Relaxed structures from a DFT study of H at the coincidence interface of Ir(111) with Ti-terminated TiN(111)

They can include metastable forms and reference structures, such as a clean host or a free molecule. Learned potentials proposed many of the starting structures, and made any amorphous part.

A periodic cell (HIr96N39Ti52), relaxed in r2SCAN with the first 42 atoms held:
188
Lattice="10.8748 0 0 -5.4374 9.4178 0 5.4374 -3.1393 22.7769" pbc="T T T"
N 8.325 -2.415 18.509
N 11.258 -1.698 18.538
N 14.237 -1.001 18.509
N 6.295 -0.256 18.518
N 9.211 0.513 18.538
N 12.149 1.181 18.538
N 10.056 3.412 18.509
N 2.066 4.091 18.518
N 7.945 5.579 18.518
N -0.002 6.277 18.484
N 4.222 1.892 18.575
N 7.121 2.71 18.575
N 4.963 4.812 18.575
Ti 12.946 -2.128 19.702
Ti 5.066 -1.48 19.694
Ti 7.995 -0.733 19.702
Ti 10.873 -0.001 19.678
Ti 2.955 0.66 19.691
Ti 5.984 1.402 19.691
Ti 8.822 2.229 19.691
Ti 11.678 2.857 19.702
Ti 3.658 3.531 19.691
Ti 6.664 4.481 19.691
Ti 9.62 5.127 19.694
Ti 1.621 5.767 19.694
Ti 4.53 6.526 19.691
Ir 9.544 -0.803 21.832
Ir 12.232 -0.751 21.832
Ir 10.843 1.551 21.832
Ir -0.002 6.277 21.841
Ir 4.015 -0.765 21.875
Ir 6.721 -0.771 21.879
Ir 8.104 1.493 21.891
Ir 2.676 1.65 21.891
Ir 9.526 3.86 21.875
Ir 1.407 3.979 21.879
Ir 8.178 6.206 21.879
Ir 2.766 6.319 21.875
Ir 5.526 6.272 21.891
Ir 5.365 1.597 22.014
Ir 6.806 3.848 22.014
Ir 4.136 3.97 22.014
Ir -0.025 1.563 1.378
Ir 2.702 1.573 1.365
Ir 5.459 1.575 1.365
Ir 8.161 1.561 1.366
Ir -1.406 3.927 1.404
Ir 1.319 3.901 1.398
Ir 4.065 3.906 1.366
Ir 6.78 3.947 1.365
Ir 2.739 6.246 1.405
Ir -2.726 6.329 1.397
Ir -0.002 6.282 1.44
Ir 5.442 6.295 1.367
Ir 1.398 8.617 1.398
Ir 4.096 8.625 1.378
Ir -4.08 8.662 1.376
Ir -1.341 8.675 1.402
Ir 1.352 0.799 3.587
Ir 4.079 0.807 3.594
Ir 6.798 0.791 3.593
Ir 9.509 0.784 3.589
Ir -0.022 3.139 3.597
Ir 2.713 3.143 3.592
Ir 5.435 3.146 3.591
Ir 8.137 3.142 3.597
Ir -1.375 5.505 3.606
Ir 1.36 5.489 3.606
Ir 4.088 5.489 3.595
Ir 6.794 5.505 3.59
Ir 2.733 7.843 3.596
Ir -2.721 7.875 3.592
Ir 0.004 7.865 3.605
Ir 5.444 7.856 3.586
Ir 2.718 0.013 5.809
Ir 5.454 0.019 5.807
Ir 8.17 0.016 5.808
Ir 10.872 0.011 5.814
Ir 1.352 2.348 5.807
Ir 4.081 2.355 5.815
Ir 6.799 2.372 5.816
Ir 9.509 2.366 5.812
Ir -0.013 4.711 5.796
Ir 2.716 4.699 5.804
Ir 5.428 4.718 5.814
Ir 8.135 4.732 5.808
Ir -1.368 7.088 5.797
Ir 1.368 7.072 5.794
Ir 4.078 7.072 5.809
Ir 6.782 7.085 5.808
Ir 6.838 -0.768 7.998
Ir 9.528 -0.791 8.04
Ir 4.11 -0.743 8.006
Ir 12.242 -0.75 8.037
Ir 2.73 1.584 8.034
Ir 5.46 1.592 8.028
Ir 8.148 1.596 8.039
Ir 10.846 1.581 8.043
Ir 1.326 3.905 7.99
Ir 4.079 3.913 8.022
Ir 6.776 3.949 8.027
Ir 9.472 3.96 8.009
Ir 2.722 6.249 7.997
Ir -0.01 6.299 7.956
Ir 5.43 6.28 8.032
Ir 8.13 6.328 8.003
Ir 1.292 5.492 10.14
Ir 2.68 3.108 10.229
Ir -1.373 5.589 10.178
Ir 0.062 7.845 10.165
Ir 4.147 0.787 10.318
Ir 6.857 0.781 10.31
Ir 9.515 0.765 10.349
Ir -0.1 3.16 10.294
Ir 8.13 3.229 10.307
Ir 4.037 5.468 10.288
Ir 6.779 5.57 10.313
Ir 2.749 7.785 10.291
Ir -2.674 7.941 10.297
Ir 1.328 0.819 10.368
Ir 5.439 3.154 10.356
Ir 5.465 7.882 10.354
H 2.171 4.035 11.642
Ti 4.893 -1.425 12.496
Ti 7.915 -0.672 12.497
Ti 10.871 -0.009 12.51
Ti 2.876 0.709 12.493
Ti 5.802 1.468 12.494
Ti 8.794 2.117 12.482
Ti 0.888 2.87 12.515
Ti 3.826 3.646 12.517
Ti 6.689 4.282 12.494
Ti 9.638 4.926 12.496
Ti 1.775 5.853 12.507
Ti 4.636 6.55 12.484
Ti 7.489 7.178 12.494
N 9.594 -1.193 13.648
N 0.46 4.595 13.625
N -1.69 6.696 13.615
N 1.214 7.51 13.613
N 12.532 -0.526 13.651
N 4.577 0.24 13.669
N 7.506 0.99 13.679
N 10.476 1.684 13.657
N 2.546 2.399 13.675
N 5.442 3.129 13.709
N 8.361 3.828 13.67
N 3.374 5.324 13.682
N 6.253 5.999 13.678
Ti 6.26 -0.24 14.846
Ti 7.941 5.534 14.847
Ti -0.006 6.271 14.813
Ti 11.276 -1.703 14.872
Ti 3.329 -0.988 14.856
Ti 9.199 0.491 14.87
Ti 12.139 1.186 14.875
Ti 4.188 1.913 14.866
Ti 7.11 2.658 14.862
Ti 10.047 3.365 14.858
Ti 2.1 4.098 14.864
Ti 5.01 4.821 14.862
Ti 2.924 7.016 14.854
N 12.955 -2.192 16.089
N 5.014 -1.46 16.075
N 7.938 -0.718 16.088
N 10.871 -0.006 16.095
N 2.932 0.704 16.1
N 5.857 1.447 16.113
N 8.789 2.18 16.101
N 11.723 2.89 16.089
N 3.765 3.611 16.113
N 6.685 4.342 16.114
N 9.622 5.065 16.076
N 1.669 5.794 16.076
N 4.583 6.515 16.1
Ti 6.685 -1.931 17.325
Ti 9.605 -1.2 17.319
Ti 12.545 -0.504 17.318
Ti 4.609 0.227 17.342
Ti 7.541 0.973 17.331
Ti 10.47 1.693 17.315
Ti 2.509 2.393 17.334
Ti 8.365 3.875 17.344
Ti 0.424 4.586 17.328
Ti 3.333 5.305 17.343
Ti 6.256 6.041 17.334
Ti 9.196 6.748 17.328
Ti 5.435 3.137 17.377

A periodic cell (HIr96N39Ti52), relaxed in r2SCAN with the first 42 atoms held:
188
Lattice="10.8748 0 0 -5.4374 9.4178 0 5.4374 -3.1393 22.7769" pbc="T T T"
N 8.325 -2.415 18.509
N 11.258 -1.698 18.538
N 14.237 -1.001 18.509
N 6.295 -0.256 18.518
N 9.211 0.513 18.538
N 12.149 1.181 18.538
N 10.056 3.412 18.509
N 2.066 4.091 18.518
N 7.945 5.579 18.518
N -0.002 6.277 18.484
N 4.222 1.892 18.575
N 7.121 2.71 18.575
N 4.963 4.812 18.575
Ti 12.946 -2.128 19.702
Ti 5.066 -1.48 19.694
Ti 7.995 -0.733 19.702
Ti 10.873 -0.001 19.678
Ti 2.955 0.66 19.691
Ti 5.984 1.402 19.691
Ti 8.822 2.229 19.691
Ti 11.678 2.857 19.702
Ti 3.658 3.531 19.691
Ti 6.664 4.481 19.691
Ti 9.62 5.127 19.694
Ti 1.621 5.767 19.694
Ti 4.53 6.526 19.691
Ir 9.544 -0.803 21.832
Ir 12.232 -0.751 21.832
Ir 10.843 1.551 21.832
Ir -0.002 6.277 21.841
Ir 4.015 -0.765 21.875
Ir 6.721 -0.771 21.879
Ir 8.104 1.493 21.891
Ir 2.676 1.65 21.891
Ir 9.526 3.86 21.875
Ir 1.407 3.979 21.879
Ir 8.178 6.206 21.879
Ir 2.766 6.319 21.875
Ir 5.526 6.272 21.891
Ir 5.365 1.597 22.014
Ir 6.806 3.848 22.014
Ir 4.136 3.97 22.014
Ir -0.027 1.559 1.377
Ir 2.699 1.57 1.366
Ir 5.456 1.571 1.364
Ir 8.158 1.557 1.363
Ir -1.408 3.925 1.402
Ir 1.316 3.898 1.398
Ir 4.062 3.903 1.365
Ir 6.777 3.945 1.364
Ir 2.736 6.242 1.405
Ir -2.728 6.325 1.399
Ir -0.004 6.279 1.441
Ir 5.44 6.291 1.367
Ir 1.395 8.613 1.397
Ir 4.093 8.62 1.377
Ir -4.083 8.659 1.378
Ir -1.344 8.671 1.404
Ir 1.347 0.795 3.588
Ir 4.075 0.803 3.595
Ir 6.796 0.786 3.589
Ir 9.502 0.78 3.582
Ir -0.028 3.133 3.595
Ir 2.708 3.138 3.593
Ir 5.431 3.14 3.59
Ir 8.133 3.134 3.591
Ir -1.378 5.498 3.607
Ir 1.356 5.482 3.607
Ir 4.083 5.483 3.595
Ir 6.788 5.497 3.593
Ir 2.729 7.837 3.595
Ir 5.437 7.85 3.588
Ir -2.725 7.871 3.596
Ir 0.001 7.859 3.607
Ir 2.713 0.008 5.808
Ir 5.448 0.011 5.804
Ir 8.163 0.007 5.807
Ir 10.864 0.004 5.809
Ir 1.347 2.343 5.809
Ir 4.074 2.35 5.816
Ir 6.793 2.364 5.814
Ir 9.502 2.358 5.809
Ir -0.016 4.703 5.799
Ir 2.709 4.691 5.808
Ir 5.421 4.711 5.816
Ir 8.13 4.723 5.805
Ir -1.372 7.079 5.796
Ir 1.362 7.062 5.797
Ir 4.07 7.062 5.811
Ir 6.775 7.078 5.806
Ir 6.83 -0.781 7.999
Ir 9.517 -0.801 8.037
Ir 12.226 -0.757 8.026
Ir 4.111 -0.749 8.002
Ir 2.722 1.578 8.041
Ir 5.452 1.586 8.021
Ir 8.139 1.586 8.039
Ir 10.839 1.573 8.034
Ir 1.329 3.893 8.003
Ir 4.068 3.905 8.028
Ir 6.768 3.939 8.025
Ir 9.466 3.945 8.004
Ir 2.712 6.236 8.005
Ir -0.01 6.282 7.966
Ir 5.414 6.267 8.037
Ir 8.121 6.313 7.994
Ir 1.285 5.454 10.171
Ir -1.384 5.565 10.168
Ir 0.066 7.826 10.175
Ir -2.708 7.904 10.18
Ir 4.137 0.796 10.286
Ir 6.845 0.766 10.309
Ir -0.099 3.147 10.293
Ir 2.659 3.108 10.318
Ir 5.429 3.143 10.348
Ir 8.121 3.212 10.306
Ir 4.015 5.446 10.304
Ir 6.77 5.558 10.319
Ir 2.741 7.775 10.287
Ir 1.312 0.818 10.355
Ir 9.503 0.756 10.351
Ir 5.451 7.872 10.36
H 3.211 -1.038 11.757
Ti 4.928 -1.425 12.524
Ti 7.925 -0.665 12.497
Ti 10.879 -0.007 12.508
Ti 2.882 0.744 12.502
Ti 5.806 1.473 12.492
Ti 8.802 2.123 12.483
Ti 0.901 2.883 12.497
Ti 3.816 3.643 12.495
Ti 6.693 4.279 12.494
Ti 9.651 4.932 12.492
Ti 1.78 5.872 12.495
Ti 4.634 6.55 12.485
Ti 7.471 7.156 12.529
N 9.598 -1.188 13.649
N 10.488 1.692 13.647
N 0.475 4.597 13.614
N -1.681 6.697 13.621
N 1.23 7.515 13.622
N 12.534 -0.518 13.658
N 4.583 0.25 13.674
N 7.511 0.996 13.676
N 2.547 2.414 13.682
N 5.438 3.135 13.703
N 8.369 3.833 13.667
N 3.37 5.319 13.671
N 6.248 5.991 13.685
Ti 6.268 -0.233 14.848
Ti 2.104 4.105 14.849
Ti 7.946 5.535 14.847
Ti 0.002 6.267 14.815
Ti 11.276 -1.698 14.872
Ti 3.331 -0.98 14.874
Ti 9.203 0.497 14.869
Ti 12.138 1.194 14.872
Ti 4.192 1.926 14.866
Ti 7.114 2.661 14.861
Ti 10.054 3.369 14.857
Ti 5.013 4.827 14.862
Ti 2.925 7.016 14.856
N 12.956 -2.19 16.089
N 5.017 -1.457 16.077
N 7.941 -0.714 16.088
N 10.873 -0.003 16.095
N 2.933 0.708 16.101
N 5.859 1.45 16.113
N 8.791 2.182 16.099
N 11.726 2.894 16.089
N 3.767 3.614 16.114
N 6.688 4.343 16.113
N 9.625 5.066 16.076
N 1.671 5.796 16.077
N 4.585 6.517 16.102
Ti 6.685 -1.928 17.326
Ti 9.605 -1.2 17.319
Ti 12.544 -0.501 17.321
Ti 4.611 0.23 17.344
Ti 7.543 0.977 17.332
Ti 10.469 1.695 17.317
Ti 2.509 2.393 17.33
Ti 8.367 3.875 17.342
Ti 0.426 4.586 17.328
Ti 3.333 5.305 17.343
Ti 6.257 6.042 17.331
Ti 9.198 6.748 17.33
Ti 5.437 3.138 17.379

A periodic cell (HIr96N39Ti52), relaxed in r2SCAN with the first 42 atoms held:
188
Lattice="10.8748 0 0 -5.4374 9.4178 0 5.4374 -3.1393 22.7769" pbc="T T T"
N 8.325 -2.415 18.509
N 11.258 -1.698 18.538
N 14.237 -1.001 18.509
N 6.295 -0.256 18.518
N 9.211 0.513 18.538
N 12.149 1.181 18.538
N 10.056 3.412 18.509
N 2.066 4.091 18.518
N 7.945 5.579 18.518
N -0.002 6.277 18.484
N 4.222 1.892 18.575
N 7.121 2.71 18.575
N 4.963 4.812 18.575
Ti 12.946 -2.128 19.702
Ti 5.066 -1.48 19.694
Ti 7.995 -0.733 19.702
Ti 10.873 -0.001 19.678
Ti 2.955 0.66 19.691
Ti 5.984 1.402 19.691
Ti 8.822 2.229 19.691
Ti 11.678 2.857 19.702
Ti 3.658 3.531 19.691
Ti 6.664 4.481 19.691
Ti 9.62 5.127 19.694
Ti 1.621 5.767 19.694
Ti 4.53 6.526 19.691
Ir 9.544 -0.803 21.832
Ir 12.232 -0.751 21.832
Ir 10.843 1.551 21.832
Ir -0.002 6.277 21.841
Ir 4.015 -0.765 21.875
Ir 6.721 -0.771 21.879
Ir 8.104 1.493 21.891
Ir 2.676 1.65 21.891
Ir 9.526 3.86 21.875
Ir 1.407 3.979 21.879
Ir 8.178 6.206 21.879
Ir 2.766 6.319 21.875
Ir 5.526 6.272 21.891
Ir 5.365 1.597 22.014
Ir 6.806 3.848 22.014
Ir 4.136 3.97 22.014
Ir -0.026 1.561 1.378
Ir 2.7 1.571 1.364
Ir 5.458 1.572 1.364
Ir 8.16 1.559 1.366
Ir -1.407 3.926 1.404
Ir 1.317 3.9 1.396
Ir 4.064 3.904 1.362
Ir 6.779 3.946 1.364
Ir 2.737 6.244 1.403
Ir -2.727 6.327 1.399
Ir -0.004 6.28 1.441
Ir 5.442 6.293 1.366
Ir 1.396 8.615 1.399
Ir 4.095 8.622 1.378
Ir -4.081 8.66 1.378
Ir -1.342 8.672 1.403
Ir 1.351 0.798 3.587
Ir 4.077 0.805 3.594
Ir 6.795 0.788 3.593
Ir 9.507 0.782 3.586
Ir -0.023 3.136 3.596
Ir 2.713 3.142 3.586
Ir 5.431 3.144 3.585
Ir 8.135 3.139 3.596
Ir -1.376 5.501 3.607
Ir 1.358 5.484 3.606
Ir 4.085 5.484 3.59
Ir 6.79 5.501 3.592
Ir 2.731 7.839 3.595
Ir -2.722 7.874 3.596
Ir 0.003 7.862 3.606
Ir 5.441 7.852 3.589
Ir 2.716 0.009 5.811
Ir 5.45 0.013 5.807
Ir 8.165 0.01 5.804
Ir 10.87 0.006 5.81
Ir 1.351 2.346 5.805
Ir 4.077 2.353 5.814
Ir 6.795 2.369 5.812
Ir 9.505 2.363 5.808
Ir -0.015 4.707 5.798
Ir 2.713 4.694 5.805
Ir 5.425 4.714 5.814
Ir 8.133 4.728 5.809
Ir -1.37 7.083 5.798
Ir 1.364 7.066 5.796
Ir 4.074 7.066 5.807
Ir 6.78 7.081 5.809
Ir 6.831 -0.78 7.999
Ir 9.525 -0.807 8.026
Ir 12.242 -0.757 8.041
Ir 4.107 -0.749 8.007
Ir 2.727 1.581 8.037
Ir 5.451 1.59 8.021
Ir 8.138 1.595 8.03
Ir 10.851 1.581 8.026
Ir 1.333 3.899 7.998
Ir 4.072 3.907 8.027
Ir 6.77 3.944 8.027
Ir 9.468 3.958 8.008
Ir 2.717 6.239 8
Ir -0.011 6.289 7.964
Ir 5.423 6.271 8.034
Ir 8.127 6.323 8.003
Ir 9.52 0.777 10.206
Ir 1.291 5.464 10.166
Ir -1.38 5.579 10.175
Ir 0.055 7.835 10.169
Ir 4.14 0.784 10.306
Ir 6.838 0.769 10.3
Ir 2.66 3.114 10.31
Ir 5.431 3.148 10.348
Ir -0.092 3.161 10.299
Ir 8.124 3.221 10.317
Ir 4.019 5.45 10.303
Ir 6.771 5.566 10.31
Ir 2.735 7.768 10.288
Ir -2.675 7.934 10.297
Ir 1.325 0.814 10.365
Ir 5.463 7.87 10.358
H 9.255 0.5 11.843
Ti 4.89 -1.418 12.498
Ti 7.894 -0.686 12.516
Ti 10.92 -0.023 12.535
Ti 2.884 0.725 12.489
Ti 5.805 1.473 12.491
Ti 8.782 2.171 12.518
Ti 0.901 2.876 12.498
Ti 3.815 3.64 12.493
Ti 6.687 4.286 12.493
Ti 9.65 4.93 12.495
Ti 1.778 5.863 12.496
Ti 4.634 6.551 12.486
Ti 7.494 7.174 12.495
N 0.474 4.595 13.614
N -1.686 6.7 13.617
N 1.21 7.507 13.615
N 9.596 -1.195 13.658
N 12.55 -0.528 13.659
N 4.578 0.246 13.668
N 7.504 0.994 13.685
N 10.489 1.691 13.654
N 2.548 2.408 13.677
N 5.435 3.134 13.702
N 8.361 3.845 13.68
N 3.371 5.317 13.669
N 6.254 5.998 13.679
Ti 6.258 -0.236 14.848
Ti 2.104 4.103 14.848
Ti 7.945 5.533 14.846
Ti -0.001 6.272 14.812
Ti 11.277 -1.707 14.873
Ti 3.329 -0.983 14.858
Ti 9.203 0.493 14.882
Ti 12.143 1.197 14.874
Ti 4.188 1.921 14.864
Ti 7.108 2.66 14.863
Ti 10.059 3.371 14.86
Ti 5.009 4.822 14.863
Ti 2.927 7.009 14.857
N 12.956 -2.191 16.09
N 5.015 -1.458 16.076
N 7.939 -0.716 16.088
N 10.874 -0.004 16.094
N 2.934 0.707 16.102
N 5.857 1.449 16.114
N 8.79 2.182 16.1
N 11.727 2.893 16.09
N 3.766 3.613 16.113
N 6.685 4.343 16.114
N 9.624 5.066 16.077
N 1.67 5.795 16.076
N 4.584 6.515 16.101
Ti 6.686 -1.929 17.325
Ti 9.605 -1.202 17.32
Ti 12.544 -0.502 17.317
Ti 4.609 0.23 17.343
Ti 7.541 0.975 17.334
Ti 10.47 1.694 17.319
Ti 2.509 2.394 17.332
Ti 8.366 3.873 17.342
Ti 0.426 4.587 17.327
Ti 3.334 5.304 17.342
Ti 6.256 6.041 17.334
Ti 9.198 6.749 17.328
Ti 5.436 3.137 17.38

A periodic cell (HIr96N39Ti52), relaxed in r2SCAN with the first 42 atoms held:
188
Lattice="10.8748 0 0 -5.4374 9.4178 0 5.4374 -3.1393 22.7769" pbc="T T T"
N 8.325 -2.415 18.509
N 11.258 -1.698 18.538
N 14.237 -1.001 18.509
N 6.295 -0.256 18.518
N 9.211 0.513 18.538
N 12.149 1.181 18.538
N 10.056 3.412 18.509
N 2.066 4.091 18.518
N 7.945 5.579 18.518
N -0.002 6.277 18.484
N 4.222 1.892 18.575
N 7.121 2.71 18.575
N 4.963 4.812 18.575
Ti 12.946 -2.128 19.702
Ti 5.066 -1.48 19.694
Ti 7.995 -0.733 19.702
Ti 10.873 -0.001 19.678
Ti 2.955 0.66 19.691
Ti 5.984 1.402 19.691
Ti 8.822 2.229 19.691
Ti 11.678 2.857 19.702
Ti 3.658 3.531 19.691
Ti 6.664 4.481 19.691
Ti 9.62 5.127 19.694
Ti 1.621 5.767 19.694
Ti 4.53 6.526 19.691
Ir 9.544 -0.803 21.832
Ir 12.232 -0.751 21.832
Ir 10.843 1.551 21.832
Ir -0.002 6.277 21.841
Ir 4.015 -0.765 21.875
Ir 6.721 -0.771 21.879
Ir 8.104 1.493 21.891
Ir 2.676 1.65 21.891
Ir 9.526 3.86 21.875
Ir 1.407 3.979 21.879
Ir 8.178 6.206 21.879
Ir 2.766 6.319 21.875
Ir 5.526 6.272 21.891
Ir 5.365 1.597 22.014
Ir 6.806 3.848 22.014
Ir 4.136 3.97 22.014
Ir -0.026 1.56 1.378
Ir 2.7 1.571 1.366
Ir 5.458 1.572 1.366
Ir 8.159 1.558 1.366
Ir -1.407 3.926 1.402
Ir 1.317 3.899 1.398
Ir 4.063 3.904 1.366
Ir 6.778 3.946 1.365
Ir 2.738 6.244 1.405
Ir -2.727 6.327 1.398
Ir -0.003 6.281 1.44
Ir 5.441 6.293 1.368
Ir 1.397 8.615 1.398
Ir 4.094 8.622 1.379
Ir -4.082 8.66 1.378
Ir -1.342 8.672 1.403
Ir 1.349 0.797 3.588
Ir 4.077 0.804 3.594
Ir 6.796 0.787 3.594
Ir 9.506 0.781 3.589
Ir -0.026 3.136 3.595
Ir 2.711 3.14 3.593
Ir 5.433 3.143 3.59
Ir 8.136 3.139 3.594
Ir -1.376 5.499 3.604
Ir 1.357 5.485 3.606
Ir 4.085 5.486 3.595
Ir 6.791 5.501 3.592
Ir 2.731 7.839 3.596
Ir -2.723 7.872 3.596
Ir 0.003 7.86 3.605
Ir 5.44 7.852 3.589
Ir 2.715 0.008 5.811
Ir 5.451 0.012 5.806
Ir 8.167 0.009 5.808
Ir 10.869 0.005 5.814
Ir 1.349 2.345 5.808
Ir 4.077 2.353 5.814
Ir 6.797 2.367 5.813
Ir 9.506 2.361 5.811
Ir -0.015 4.706 5.798
Ir 2.712 4.695 5.806
Ir 5.424 4.715 5.816
Ir 8.133 4.726 5.808
Ir -1.371 7.08 5.795
Ir 1.365 7.066 5.797
Ir 4.074 7.066 5.812
Ir 6.779 7.081 5.809
Ir 4.107 -0.753 8
Ir 6.836 -0.778 8.002
Ir 9.524 -0.798 8.04
Ir 12.235 -0.758 8.041
Ir 2.718 1.581 8.029
Ir 5.458 1.588 8.018
Ir 8.145 1.588 8.038
Ir 10.844 1.575 8.041
Ir 1.328 3.899 7.996
Ir 4.071 3.909 8.025
Ir 6.771 3.943 8.023
Ir 9.467 3.951 8.008
Ir 2.716 6.242 8.004
Ir -0.011 6.286 7.963
Ir 5.423 6.274 8.038
Ir 8.127 6.321 8
Ir 4.133 0.761 10.229
Ir 1.29 5.463 10.167
Ir -1.381 5.575 10.173
Ir 0.058 7.83 10.172
Ir 6.856 0.768 10.313
Ir 2.644 3.13 10.294
Ir -0.096 3.156 10.296
Ir 5.447 3.166 10.322
Ir 8.127 3.218 10.309
Ir 4.017 5.452 10.309
Ir 6.774 5.563 10.313
Ir 2.747 7.779 10.288
Ir -2.676 7.926 10.297
Ir 1.322 0.81 10.364
Ir 9.51 0.759 10.351
Ir 5.46 7.876 10.354
H 4.161 1.871 11.62
Ti 4.899 -1.43 12.503
Ti 7.919 -0.668 12.496
Ti 10.874 -0.007 12.51
Ti 2.873 0.726 12.508
Ti 5.813 1.474 12.511
Ti 8.798 2.122 12.483
Ti 0.898 2.879 12.499
Ti 3.813 3.639 12.51
Ti 6.693 4.285 12.495
Ti 9.649 4.929 12.494
Ti 1.781 5.868 12.495
Ti 4.636 6.55 12.486
Ti 7.488 7.183 12.495
N 9.597 -1.19 13.649
N 10.485 1.691 13.65
N 0.473 4.595 13.613
N -1.688 6.698 13.614
N 1.218 7.513 13.611
N 12.534 -0.523 13.654
N 4.58 0.238 13.667
N 7.514 0.993 13.683
N 2.537 2.41 13.691
N 5.441 3.141 13.71
N 8.365 3.833 13.668
N 3.37 5.32 13.676
N 6.255 5.999 13.679
Ti 6.266 -0.242 14.846
Ti 2.1 4.106 14.848
Ti 7.945 5.536 14.845
Ti 0 6.269 14.811
Ti 11.277 -1.702 14.871
Ti 3.331 -0.99 14.861
Ti 9.202 0.495 14.869
Ti 12.138 1.192 14.872
Ti 4.189 1.92 14.876
Ti 7.115 2.663 14.864
Ti 10.052 3.369 14.857
Ti 5.012 4.83 14.866
Ti 2.925 7.018 14.856
N 12.956 -2.19 16.089
N 5.015 -1.458 16.075
N 7.939 -0.715 16.088
N 10.874 -0.004 16.094
N 2.933 0.706 16.1
N 5.859 1.448 16.113
N 8.79 2.182 16.1
N 11.725 2.893 16.088
N 3.766 3.613 16.114
N 6.686 4.343 16.113
N 9.624 5.066 16.076
N 1.67 5.796 16.076
N 4.584 6.516 16.101
Ti 6.684 -1.93 17.326
Ti 9.606 -1.202 17.316
Ti 12.546 -0.501 17.318
Ti 4.61 0.229 17.344
Ti 7.541 0.975 17.331
Ti 10.468 1.694 17.319
Ti 2.508 2.394 17.334
Ti 8.366 3.875 17.343
Ti 0.425 4.587 17.328
Ti 3.333 5.304 17.342
Ti 6.258 6.042 17.332
Ti 9.198 6.748 17.327
Ti 5.436 3.137 17.38
